Relaxed structures from a DFT study of Ti(CH3NCH2)(N(CH3)2)Cl2 adsorbed on Si/Ti-terminated C54-TiSi2(131) (axes a < b < c)

They can include metastable forms and reference structures, such as a clean host or a free molecule. Learned potentials proposed many of the starting structures, and made any amorphous part.

A slab (C4Cl2H11N2Si48Ti25), relaxed in rev-vdW-DF2 with the first 36 atoms held:
92
Lattice="11.2998 0 0 -0.3276 9.7828 0 0 0 25" pbc="T T F"
Ti 2.534 0.134 6.02
Si -0.004 1.211 6
Si 8.731 2.317 6.04
Ti 6.192 3.394 6.02
Si 3.653 4.472 6
Si 1.088 5.578 6.04
Ti 9.849 6.655 6.02
Si 7.311 7.733 6
Si 4.746 8.839 6.04
Si 6.667 0.95 6.575
Si 4.103 2.057 6.615
Ti 1.564 3.134 6.596
Si 10.325 4.211 6.575
Si 7.76 5.317 6.615
Ti 5.221 6.395 6.596
Si 2.682 7.472 6.575
Si 0.117 8.578 6.615
Ti 8.879 9.656 6.596
Si 4.083 0.167 8.302
Si 1.518 1.274 8.342
Ti 10.279 2.351 8.322
Si 7.74 3.428 8.302
Si 5.175 4.535 8.342
Ti 2.636 5.612 8.322
Si 0.098 6.689 8.302
Si 8.832 7.796 8.342
Ti 6.294 8.873 8.322
Si 8.189 1.013 8.918
Ti 5.651 2.09 8.898
Si 3.112 3.168 8.878
Si 0.547 4.274 8.918
Ti 9.308 5.351 8.898
Si 6.769 6.428 8.878
Si 4.204 7.535 8.918
Ti 1.666 8.612 8.898
Si 10.427 9.69 8.878
Si 0.539 2.4 10.603
Si 4.166 5.629 10.62
Si 7.832 8.916 10.62
Si 5.593 0.251 10.682
Ti 3.053 1.324 10.67
Si 9.225 3.515 10.66
Ti 6.699 4.583 10.67
Si 1.611 6.776 10.683
Ti 10.365 7.855 10.686
Ti 9.729 1.07 11.182
Si 7.223 2.134 11.166
Si 4.644 3.207 11.222
Si 10.838 5.398 11.154
Ti 5.753 7.555 11.179
Si 3.235 8.66 11.191
Si 0.961 0.014 11.279
Si 8.258 6.532 11.3
Ti 2.08 4.32 11.387
Ti 10.776 3.481 12.827
Ti 7.119 0.282 12.879
Si 8.339 4.544 12.877
Si 5.681 5.706 12.935
Ti 3.155 6.763 12.892
Si 0.646 7.851 12.889
Si 9.249 9.014 12.926
Si 4.657 1.267 12.966
Si 2.006 2.364 12.978
Ti 6.237 3.229 13.413
Si 11.171 1.042 13.474
Si 8.739 2.114 13.535
Si 3.773 4.25 13.54
Si 0.928 5.397 13.527
Si 7.216 7.588 13.494
Si 4.791 8.583 13.467
Ti 9.833 6.584 13.619
Ti 2.216 9.719 13.556
H 3.401 6.491 14.92
C 3.134 5.381 15.058
N 1.686 5.252 15.239
H 9.417 5.211 15.396
Ti 0.885 7.225 15.415
N 10.114 7.224 15.582
H 1.796 3.21 15.794
H 10.256 9.316 15.891
Cl 2.026 9.374 15.88
H 3.691 5.155 15.985
H 0.217 3.991 16.081
C 1.305 4.141 16.128
C 9.45 6.043 16.149
H 8.628 8.637 16.123
C 9.705 8.45 16.288
H 8.41 6.277 16.429
H 9.996 5.642 17.021
H 1.593 4.369 17.164
H 9.906 8.359 17.368
Cl 1.063 6.949 17.718

A slab (C4Cl2H11N2Si48Ti25), relaxed in rev-vdW-DF2 with the first 36 atoms held:
92
Lattice="11.2998 0 0 -0.3276 9.7828 0 0 0 25" pbc="T T F"
Ti 2.534 0.134 6.02
Si -0.004 1.211 6
Si 8.731 2.317 6.04
Ti 6.192 3.394 6.02
Si 3.653 4.472 6
Si 1.088 5.578 6.04
Ti 9.849 6.655 6.02
Si 7.311 7.733 6
Si 4.746 8.839 6.04
Si 6.667 0.95 6.575
Si 4.103 2.057 6.615
Ti 1.564 3.134 6.596
Si 10.325 4.211 6.575
Si 7.76 5.317 6.615
Ti 5.221 6.395 6.596
Si 2.682 7.472 6.575
Si 0.117 8.578 6.615
Ti 8.879 9.656 6.596
Si 4.083 0.167 8.302
Si 1.518 1.274 8.342
Ti 10.279 2.351 8.322
Si 7.74 3.428 8.302
Si 5.175 4.535 8.342
Ti 2.636 5.612 8.322
Si 0.098 6.689 8.302
Si 8.832 7.796 8.342
Ti 6.294 8.873 8.322
Si 8.189 1.013 8.918
Ti 5.651 2.09 8.898
Si 3.112 3.168 8.878
Si 0.547 4.274 8.918
Ti 9.308 5.351 8.898
Si 6.769 6.428 8.878
Si 4.204 7.535 8.918
Ti 1.666 8.612 8.898
Si 10.427 9.69 8.878
Si 0.527 2.405 10.603
Si 4.172 5.636 10.638
Si 7.828 8.916 10.625
Si 5.588 0.244 10.682
Ti 3.056 1.313 10.653
Si 9.235 3.516 10.672
Ti 6.701 4.585 10.678
Si 1.607 6.768 10.694
Ti 10.364 7.863 10.66
Si 0.955 0.02 11.243
Ti 9.726 1.064 11.182
Si 7.225 2.131 11.157
Si 4.639 3.21 11.213
Si 10.855 5.417 11.174
Ti 5.752 7.55 11.201
Si 3.218 8.642 11.198
Ti 2.095 4.304 11.34
Si 8.259 6.538 11.305
Ti 10.787 3.491 12.849
Si 0.62 7.901 12.847
Ti 7.131 0.294 12.881
Si 1.996 2.36 12.942
Si 8.342 4.558 12.866
Si 9.266 9.008 12.94
Si 4.642 1.333 12.971
Si 5.66 5.684 12.957
Ti 3.136 6.789 13.029
Ti 6.258 3.228 13.405
Si 0.914 5.452 13.374
Si 4.759 8.686 13.392
Si 11.174 1.052 13.47
Si 8.75 2.115 13.527
Si 3.729 4.165 13.542
Si 7.234 7.593 13.505
Ti 9.865 6.57 13.641
Ti 2.215 9.74 13.554
N 3.113 6.341 15.202
C 3.188 4.861 15.282
H 9.45 5.123 15.279
Ti 1.16 7.153 15.318
H 2.219 4.411 15.563
N 10.27 7.075 15.574
H 5.116 6.535 15.886
H 10.382 9.168 15.897
Cl 1.887 9.427 15.882
H 3.912 4.554 16.056
C 9.587 5.889 16.091
C 4.106 6.908 16.138
H 4.125 8.002 16.076
C 9.912 8.279 16.34
H 8.817 8.432 16.308
H 8.584 6.135 16.477
H 10.184 5.377 16.865
H 3.861 6.613 17.173
H 10.234 8.181 17.39
Cl 1.181 6.424 17.523

A slab (C4Cl2H11N2Si48Ti25), relaxed in rev-vdW-DF2 with the first 36 atoms held:
92
Lattice="11.2998 0 0 -0.3276 9.7828 0 0 0 25" pbc="T T F"
Ti 2.534 0.134 6.02
Si -0.004 1.211 6
Si 8.731 2.317 6.04
Ti 6.192 3.394 6.02
Si 3.653 4.472 6
Si 1.088 5.578 6.04
Ti 9.849 6.655 6.02
Si 7.311 7.733 6
Si 4.746 8.839 6.04
Si 6.667 0.95 6.575
Si 4.103 2.057 6.615
Ti 1.564 3.134 6.596
Si 10.325 4.211 6.575
Si 7.76 5.317 6.615
Ti 5.221 6.395 6.596
Si 2.682 7.472 6.575
Si 0.117 8.578 6.615
Ti 8.879 9.656 6.596
Si 4.083 0.167 8.302
Si 1.518 1.274 8.342
Ti 10.279 2.351 8.322
Si 7.74 3.428 8.302
Si 5.175 4.535 8.342
Ti 2.636 5.612 8.322
Si 0.098 6.689 8.302
Si 8.832 7.796 8.342
Ti 6.294 8.873 8.322
Si 8.189 1.013 8.918
Ti 5.651 2.09 8.898
Si 3.112 3.168 8.878
Si 0.547 4.274 8.918
Ti 9.308 5.351 8.898
Si 6.769 6.428 8.878
Si 4.204 7.535 8.918
Ti 1.666 8.612 8.898
Si 10.427 9.69 8.878
Si 0.527 2.406 10.618
Si 4.176 5.627 10.604
Si 7.841 8.906 10.61
Si 5.617 0.241 10.657
Ti 3.048 1.335 10.688
Si 9.229 3.513 10.659
Ti 6.701 4.582 10.663
Si 1.595 6.802 10.696
Ti 10.364 7.853 10.714
Si 10.842 5.393 11.134
Ti 9.733 1.047 11.189
Si 7.222 2.139 11.201
Si 4.657 3.201 11.241
Ti 5.754 7.557 11.19
Si 3.241 8.682 11.184
Si 0.956 0.012 11.289
Si 8.239 6.527 11.285
Ti 2.069 4.343 11.361
Ti 3.166 6.811 12.829
Ti 7.145 0.25 12.855
Si 4.677 1.272 12.932
Ti 10.778 3.525 12.85
Si 8.339 4.518 12.869
Si 2.049 2.432 13.004
Si 5.678 5.737 12.972
Si 0.702 7.828 13.003
Si 9.293 9.013 12.994
Ti 9.819 6.527 13.399
Si 11.21 1.057 13.462
Si 8.783 2.056 13.503
Si 3.739 4.304 13.48
Si 7.283 7.567 13.519
Si 4.802 8.596 13.46
Ti 2.575 0.032 13.561
Ti 6.206 3.189 13.614
Si 0.965 5.449 13.61
N 3.127 4.593 15.244
C 1.651 4.774 15.334
Ti 3.812 2.568 15.403
H 6.764 4.459 15.362
N 5.88 2.516 15.559
H 1.156 3.815 15.565
H 3.414 6.65 15.713
H 5.629 0.423 15.821
H 4.887 5.659 15.798
Cl 2.699 0.414 15.889
H 7.297 1.008 16.019
C 3.81 5.657 16.008
C 6.651 3.632 16.116
C 6.236 1.249 16.22
H 1.411 5.455 16.167
H 7.668 3.306 16.388
H 6.155 4.085 16.991
H 3.646 5.503 17.084
H 6.067 1.319 17.308
Cl 3.67 2.877 17.701

A slab (C4Cl2H11N2Si48Ti25), relaxed in rev-vdW-DF2 with the first 36 atoms held:
92
Lattice="11.2998 0 0 -0.3276 9.7828 0 0 0 25" pbc="T T F"
Ti 2.534 0.134 6.02
Si -0.004 1.211 6
Si 8.731 2.317 6.04
Ti 6.192 3.394 6.02
Si 3.653 4.472 6
Si 1.088 5.578 6.04
Ti 9.849 6.655 6.02
Si 7.311 7.733 6
Si 4.746 8.839 6.04
Si 6.667 0.95 6.575
Si 4.103 2.057 6.615
Ti 1.564 3.134 6.596
Si 10.325 4.211 6.575
Si 7.76 5.317 6.615
Ti 5.221 6.395 6.596
Si 2.682 7.472 6.575
Si 0.117 8.578 6.615
Ti 8.879 9.656 6.596
Si 4.083 0.167 8.302
Si 1.518 1.274 8.342
Ti 10.279 2.351 8.322
Si 7.74 3.428 8.302
Si 5.175 4.535 8.342
Ti 2.636 5.612 8.322
Si 0.098 6.689 8.302
Si 8.832 7.796 8.342
Ti 6.294 8.873 8.322
Si 8.189 1.013 8.918
Ti 5.651 2.09 8.898
Si 3.112 3.168 8.878
Si 0.547 4.274 8.918
Ti 9.308 5.351 8.898
Si 6.769 6.428 8.878
Si 4.204 7.535 8.918
Ti 1.666 8.612 8.898
Si 10.427 9.69 8.878
Si 0.52 2.399 10.61
Ti 6.726 4.587 10.646
Si 4.186 5.648 10.648
Si 7.83 8.909 10.614
Si 5.593 0.254 10.692
Ti 3.046 1.315 10.684
Si 9.248 3.522 10.672
Si 1.626 6.768 10.682
Ti 10.376 7.853 10.653
Si 0.944 0.012 11.239
Ti 9.718 1.062 11.164
Si 7.23 2.138 11.163
Si 4.645 3.234 11.191
Si 10.88 5.422 11.197
Ti 5.752 7.562 11.229
Si 3.209 8.642 11.219
Ti 2.082 4.308 11.265
Si 8.269 6.538 11.303
Si 0.661 7.855 12.813
Ti 7.137 0.286 12.874
Ti 10.778 3.515 12.86
Si 8.344 4.548 12.863
Si 5.767 5.689 12.92
Si 9.282 9.009 12.912
Si 4.635 1.296 13.013
Si 1.92 2.438 12.973
Ti 3.181 6.773 13.108
Si 3.762 4.148 13.293
Si 11.161 1.062 13.429
Ti 6.23 3.235 13.418
Si 4.754 8.703 13.426
Ti 2.464 0.021 13.521
Si 8.741 2.111 13.529
Si 1.006 5.375 13.488
Si 7.319 7.622 13.49
Ti 9.882 6.576 13.628
C 4.312 7.676 15.142
N 3.228 6.713 15.218
H 9.502 5.163 15.279
Ti 1.138 7.25 15.277
H 5.273 7.207 15.417
N 10.232 7.158 15.543
H 4.594 5.175 15.767
H 4.136 8.557 15.785
H 10.254 9.256 15.843
Cl 1.788 9.555 15.84
H 2.863 4.781 16.017
C 3.612 5.582 16.079
C 9.597 5.954 16.077
C 9.821 8.353 16.294
H 8.719 8.457 16.259
H 8.578 6.162 16.445
H 10.205 5.481 16.866
H 3.677 5.91 17.129
H 10.145 8.281 17.345
Cl 1.134 6.663 17.53

A slab (C4Cl2H11N2Si48Ti25), relaxed in rev-vdW-DF2 with the first 36 atoms held:
92
Lattice="11.2998 0 0 -0.3276 9.7828 0 0 0 25" pbc="T T F"
Ti 2.534 0.134 6.02
Si -0.004 1.211 6
Si 8.731 2.317 6.04
Ti 6.192 3.394 6.02
Si 3.653 4.472 6
Si 1.088 5.578 6.04
Ti 9.849 6.655 6.02
Si 7.311 7.733 6
Si 4.746 8.839 6.04
Si 6.667 0.95 6.575
Si 4.103 2.057 6.615
Ti 1.564 3.134 6.596
Si 10.325 4.211 6.575
Si 7.76 5.317 6.615
Ti 5.221 6.395 6.596
Si 2.682 7.472 6.575
Si 0.117 8.578 6.615
Ti 8.879 9.656 6.596
Si 4.083 0.167 8.302
Si 1.518 1.274 8.342
Ti 10.279 2.351 8.322
Si 7.74 3.428 8.302
Si 5.175 4.535 8.342
Ti 2.636 5.612 8.322
Si 0.098 6.689 8.302
Si 8.832 7.796 8.342
Ti 6.294 8.873 8.322
Si 8.189 1.013 8.918
Ti 5.651 2.09 8.898
Si 3.112 3.168 8.878
Si 0.547 4.274 8.918
Ti 9.308 5.351 8.898
Si 6.769 6.428 8.878
Si 4.204 7.535 8.918
Ti 1.666 8.612 8.898
Si 10.427 9.69 8.878
Si 0.509 2.372 10.625
Si 4.178 5.654 10.624
Si 7.854 8.924 10.608
Si 5.572 0.255 10.662
Ti 3.044 1.322 10.673
Si 9.257 3.516 10.683
Ti 6.712 4.599 10.699
Si 1.607 6.776 10.684
Ti 10.37 7.854 10.667
Si 7.18 2.136 11.139
Ti 2.098 4.297 11.168
Si 10.873 5.404 11.19
Ti 5.745 7.587 11.174
Si 3.244 8.658 11.166
Si 0.658 9.737 11.22
Si 4.601 3.266 11.293
Si 8.287 6.54 11.283
Ti 9.726 1.058 11.384
Ti 7.124 0.251 12.832
Si 4.692 1.292 12.914
Si 2.02 2.45 12.922
Ti 10.804 3.519 12.905
Si 8.285 4.6 12.904
Ti 3.141 6.808 12.88
Si 0.679 7.788 12.946
Si 5.605 5.768 12.952
Si 9.328 8.897 13.003
Si 1.147 5.325 13.447
Si 7.18 7.588 13.443
Ti 2.256 9.756 13.414
Si 0.11 0.983 13.541
Si 8.584 2.167 13.508
Ti 6.174 3.315 13.548
Si 3.57 4.324 13.467
Si 4.767 8.64 13.527
Ti 9.855 6.449 13.617
H 11.097 3.225 14.913
C 10.78 2.122 15.047
N 9.327 2.066 15.224
Ti 8.742 4.115 15.421
N 9.55 6.066 15.653
H 9.311 0.045 15.837
Cl 6.418 3.615 15.9
H 0.016 1.889 15.985
H 0.35 5.891 15.965
H 7.44 6.187 15.999
H 7.782 0.941 16.113
C 8.878 1.012 16.149
H 8.295 7.712 16.207
C 10.779 6.396 16.405
C 8.384 6.625 16.374
H 10.961 7.486 16.392
H 9.191 1.251 17.176
H 10.68 6.061 17.451
H 8.464 6.423 17.454
Cl 9.304 3.826 17.669
